Relaxed structures: Ni3Ga7 with Ag on 1 of 6 Ni sites and Zn on 3 of 14 Ga sites

The cell and atoms relaxed within their starting symmetry. The learned potential PET-MAD chose the sites of any additives.

The crystal (AgGa11Ni5Zn3), relaxed in r2SCAN:
{"group": "Cm", "cell": {"a": 11.933, "b": 8.437, "c": 8.384, "beta": 134.19}, "sites": [["Ag", "2a", 0.3464, 0, 0.3478], ["Ga", "2a", 0.0318, 0.5, 0.7859], ["Ga", "2a", 0.2475, 0, 0.7563], ["Ga", "2a", 0.2513, 0.5, 0.2584], ["Ga", "4b", 0.1404, 0.1692, 0.3077], ["Ga", "4b", 0.1416, 0.1657, 0.9732], ["Ga", "4b", 0.3328, 0.337, 0.6691], ["Ga", "4b", 0.3349, 0.3351, 0.9994], ["Ni", "2a", 0.1586, 0.5, 0.6635], ["Ni", "2a", 0.4924, 0.5, 0.3424], ["Ni", "2a", 0.4934, 0.5, 0.6417], ["Ni", "4b", 0.4933, 0.1474, 0.9901], ["Zn", "2a", 0.0304, 0.5, 0.2784], ["Zn", "4b", 0.0312, 0.2462, 0.5235]]}
